Relaxed point defects in CsAs2Se3 (Pnma)

Each is one defect in a periodic cell, named by the atoms that it adds and removes. Nearby atoms may have rearranged, and its site needn't be the most stable one. Unless it was free, the lattice is the bulk crystal's, which may come from another functional.

One interstitial H atom (As32Cs16HSe48, charge +1), loosely relaxed in r2SCAN+rVV10:
97
Lattice="0 -14.9496 0 0 -7.4748 -13.3566 14.7374 -7.4748 0" pbc="T T T"
As 11.609 -20.567 -12.541
As 11.611 -13.08 -12.499
Se 1.606 -16.811 -12.415
Se 1.605 -9.319 -12.412
Cs 5.961 -20.565 -12.197
Se 5.944 -24.284 -12.088
Cs 1.168 -20.554 -12.067
Se 5.91 -16.845 -12.067
Cs 1.176 -13.084 -12.058
Cs 5.966 -13.07 -12.113
Se 12.653 -22.487 -11.464
Se 12.636 -18.619 -11.492
Se 12.642 -15.025 -11.451
Se 12.668 -26.098 -11.437
Se 9.043 -22.51 -11.191
Se 9.01 -18.623 -11.19
Se 9.012 -15.053 -11.19
Se 9.028 -11.129 -11.188
As 7.567 -24.289 -10.389
As 7.551 -16.836 -10.379
As 3.602 -18.115 -10.299
As 3.57 -15.592 -10.28
As 3.573 -10.593 -10.339
As 3.568 -8.068 -10.277
As 10.942 -18.116 -9.76
As 10.943 -25.536 -9.75
As 10.951 -23.014 -9.73
As 10.922 -15.597 -9.744
As 0.183 -9.367 -9.661
As 0.184 -16.836 -9.633
Se 1.648 -18.632 -8.85
Se 1.668 -11.14 -8.877
Se 1.655 -15.058 -8.829
Se 1.635 -7.571 -8.849
Se 5.29 -18.623 -8.564
Se 5.288 -15.029 -8.594
Se 5.283 -11.161 -8.62
Se 5.281 -7.558 -8.568
Cs 8.576 -20.572 -7.978
Se 13.294 -16.843 -7.961
Cs 8.524 -13.093 -7.999
Cs 13.193 -13.134 -8.013
Se 13.308 -24.316 -7.926
Cs 13.341 -20.577 -7.861
Se 8.979 -16.854 -7.629
As 4.237 -13.085 -7.553
Se 8.985 -9.356 -7.632
As 4.288 -20.564 -7.487
H 0.989 -4.811 -6.495
As 10.482 -16.823 -5.812
As 10.486 -9.334 -5.812
Se 5.857 -20.542 -5.719
Se 5.759 -13.062 -5.744
Cs 1.426 -16.753 -5.468
Cs 1.396 -9.447 -5.543
Cs 6.209 -16.804 -5.389
Se 1.437 -13.108 -5.413
Cs 6.212 -9.352 -5.402
Se 1.457 -5.726 -5.411
Se 9.401 -14.881 -4.778
Se 9.422 -11.28 -4.781
Se 9.449 -22.351 -4.746
Se 9.457 -18.753 -4.74
Se 13.026 -14.863 -4.56
Se 13.033 -11.283 -4.577
Se 13.083 -22.343 -4.511
Se 13.068 -18.788 -4.511
As 14.55 -20.557 -3.708
As 14.374 -13.057 -3.709
As 3.811 -14.347 -3.644
As 3.794 -11.829 -3.628
As 3.945 -6.882 -3.581
As 3.912 -4.321 -3.565
As 11.179 -21.821 -3.052
As 11.092 -14.341 -3.087
As 11.088 -11.829 -3.058
As 11.18 -19.295 -3.023
As 7.165 -13.072 -3.006
As 7.263 -5.6 -2.937
Se 5.723 -14.857 -2.177
Se 5.715 -11.288 -2.184
Se 5.779 -18.766 -2.13
Se 5.772 -7.376 -2.115
Se 2.132 -7.407 -1.964
Se 2.093 -14.9 -1.932
Se 2.074 -11.299 -1.928
Se 2.143 -3.824 -1.917
Cs 13.58 -16.836 -1.315
Se 8.834 -13.061 -1.328
Cs 13.588 -9.36 -1.322
Se 8.84 -5.605 -1.213
Cs 8.813 -16.811 -1.147
Cs 8.811 -9.355 -1.141
Se 13.135 -20.584 -0.953
Se 13.162 -13.11 -0.988
As 3.118 -9.369 -0.867
As 3.143 -16.809 -0.848

One interstitial H atom (As32Cs16HSe48, charge -1), loosely relaxed in r2SCAN+rVV10:
97
Lattice="0 -14.9496 0 0 -7.4748 -13.3566 14.7374 -7.4748 0" pbc="T T T"
H 3.725 -22.343 -13.131
As 11.643 -20.556 -12.481
As 11.627 -13.071 -12.488
Se 1.604 -16.783 -12.407
Se 1.624 -9.231 -12.349
Cs 6.004 -20.583 -12.154
Cs 5.97 -13.108 -12.194
Cs 1.264 -12.996 -12.161
Se 5.986 -24.346 -12.086
Cs 1.202 -20.546 -12.086
Se 5.968 -16.839 -12.116
Se 12.687 -26.085 -11.441
Se 12.698 -22.475 -11.407
Se 12.686 -18.611 -11.425
Se 12.673 -14.994 -11.41
Se 9.073 -22.531 -11.188
Se 9.062 -18.605 -11.194
Se 9.052 -15.041 -11.199
Se 9.065 -11.138 -11.167
As 7.595 -24.302 -10.373
As 7.579 -16.826 -10.406
As 3.587 -18.086 -10.321
As 3.594 -15.559 -10.328
As 3.571 -10.59 -10.321
As 3.529 -8.075 -10.278
As 10.984 -25.568 -9.726
As 10.974 -23.046 -9.705
As 10.963 -18.076 -9.724
As 10.947 -15.556 -9.712
As 0.219 -16.836 -9.641
As 0.19 -9.341 -9.628
Se 1.695 -15.05 -8.861
Se 1.661 -11.138 -8.858
Se 1.692 -18.612 -8.841
Se 1.668 -7.584 -8.781
Se 5.315 -18.652 -8.634
Se 5.315 -15.034 -8.623
Se 5.288 -11.166 -8.615
Se 5.306 -7.573 -8.608
Cs 8.572 -20.571 -7.974
Cs 8.556 -13.092 -7.959
Se 13.337 -24.292 -7.931
Cs 13.365 -20.559 -7.884
Se 13.293 -16.826 -7.926
Cs 13.325 -13.084 -7.811
Se 8.95 -16.849 -7.633
As 4.26 -13.102 -7.559
Se 9.004 -9.377 -7.611
As 4.293 -20.588 -7.533
As 10.462 -16.806 -5.811
Se 5.777 -13.071 -5.753
As 10.502 -9.331 -5.779
Se 5.824 -20.568 -5.749
Cs 1.363 -16.855 -5.452
Cs 1.35 -9.356 -5.47
Se 1.401 -5.668 -5.476
Cs 6.123 -16.876 -5.387
Se 1.384 -13.089 -5.423
Cs 6.199 -9.348 -5.4
Se 9.411 -14.883 -4.75
Se 9.411 -22.351 -4.741
Se 9.396 -18.729 -4.736
Se 9.476 -11.267 -4.722
Se 13.027 -22.321 -4.51
Se 13.008 -18.758 -4.537
Se 13.048 -14.868 -4.521
Se 13.09 -11.311 -4.446
As 14.482 -20.521 -3.73
As 3.737 -14.258 -3.726
As 3.795 -6.92 -3.665
As 14.668 -13.031 -3.642
As 3.791 -11.738 -3.628
As 3.606 -4.38 -3.598
As 11.192 -14.396 -3.086
As 11.119 -21.813 -3.048
As 11.111 -19.29 -3.04
As 7.169 -13.061 -2.97
As 11.192 -11.861 -2.998
As 7.074 -5.519 -2.939
Se 5.667 -14.871 -2.285
Se 5.691 -11.288 -2.161
Se 5.718 -7.409 -2.205
Se 5.534 -18.783 -2.092
Se 1.978 -14.84 -2.081
Se 1.851 -3.904 -2.128
Se 2.086 -11.288 -1.918
Se 2.111 -7.407 -1.915
Cs 13.584 -16.817 -1.317
Cs 13.622 -9.343 -1.279
Se 8.755 -5.566 -1.271
Cs 8.702 -16.806 -1.205
Se 8.734 -13.079 -1.229
Cs 8.771 -9.334 -1.2
Se 13.136 -20.571 -0.951
Se 13.152 -13.122 -0.94
As 3.125 -9.342 -0.87
As 3.345 -16.133 -0.545

One interstitial H atom (As32Cs16HSe48, atomic moments summing to 0.6 μB), loosely relaxed in r2SCAN+rVV10:
97
Lattice="0 -14.9496 0 0 -7.4748 -13.3566 14.7374 -7.4748 0" pbc="T T T"
As 11.635 -13.075 -12.481
Se 1.615 -16.776 -12.435
Se 1.616 -9.368 -12.441
As 11.511 -20.554 -12.325
Cs 5.97 -20.564 -12.166
Cs 5.982 -13.08 -12.185
Se 5.969 -24.313 -12.117
Cs 1.192 -20.577 -12.074
Se 5.959 -16.812 -12.109
Cs 1.144 -13.091 -12.147
Se 12.693 -26.1 -11.41
Se 12.66 -22.469 -11.418
Se 12.66 -18.645 -11.404
Se 12.667 -15.013 -11.421
Se 9.05 -22.52 -11.168
Se 9.04 -18.603 -11.151
Se 9.05 -15.025 -11.187
Se 9.066 -11.153 -11.191
As 7.581 -24.322 -10.404
As 3.631 -18.05 -10.364
As 7.569 -16.8 -10.392
As 3.596 -15.528 -10.31
As 3.581 -10.635 -10.339
As 3.628 -8.113 -10.344
As 10.962 -25.591 -9.717
As 10.957 -23.071 -9.711
As 10.956 -18.054 -9.704
As 0.205 -16.825 -9.651
As 10.948 -15.535 -9.708
As 0.223 -9.344 -9.65
Se 1.701 -18.617 -8.923
Se 1.678 -11.149 -8.873
Se 1.73 -7.587 -8.859
Se 1.682 -15.05 -8.849
Se 5.352 -18.632 -8.667
Se 5.383 -7.596 -8.681
Se 5.299 -15.036 -8.592
Se 5.299 -11.186 -8.628
Cs 8.6 -20.568 -7.978
Cs 8.534 -13.092 -7.969
Se 13.341 -24.319 -7.929
Cs 13.348 -20.56 -7.878
Se 13.34 -16.809 -7.942
Cs 13.365 -13.099 -7.809
As 4.329 -20.603 -7.628
Se 8.965 -16.835 -7.62
Se 8.964 -9.365 -7.628
As 4.244 -13.096 -7.548
H 1.882 -4.851 -6.734
Se 5.807 -20.565 -5.78
As 10.457 -16.798 -5.79
As 10.46 -9.355 -5.799
Se 5.752 -13.07 -5.73
Cs 1.367 -9.323 -5.5
Se 1.576 -5.575 -5.454
Cs 1.34 -16.812 -5.449
Cs 6.167 -16.826 -5.396
Se 1.41 -13.068 -5.431
Cs 6.176 -9.361 -5.407
Se 9.431 -22.352 -4.751
Se 9.441 -18.752 -4.747
Se 9.347 -14.897 -4.729
Se 9.37 -11.261 -4.736
Se 13.054 -22.336 -4.511
Se 13.056 -18.77 -4.51
Se 12.971 -14.849 -4.404
Se 12.987 -11.33 -4.407
As 14.532 -20.549 -3.721
As 3.888 -6.886 -3.694
As 3.815 -4.359 -3.694
As 3.764 -14.333 -3.65
As 3.751 -11.812 -3.63
As 14.26 -13.092 -3.366
As 11.148 -21.829 -3.048
As 11.162 -19.303 -3.037
As 11.01 -14.346 -2.99
As 7.123 -13.09 -2.952
As 11.033 -11.827 -2.986
As 7.196 -5.592 -2.964
Se 5.71 -18.769 -2.188
Se 5.653 -14.87 -2.167
Se 5.662 -11.297 -2.168
Se 5.72 -7.386 -2.174
Se 2.042 -14.912 -1.951
Se 2.083 -7.441 -2.042
Se 2.066 -3.82 -2.021
Se 2.045 -11.302 -1.921
Cs 13.541 -16.828 -1.27
Cs 13.527 -9.357 -1.264
Cs 8.752 -16.84 -1.169
Se 8.729 -13.095 -1.232
Cs 8.758 -9.35 -1.158
Se 8.801 -5.61 -1.25
Se 13.096 -13.094 -1.095
Se 13.139 -20.578 -0.949
As 3.107 -16.852 -0.92
As 3.105 -9.346 -0.91
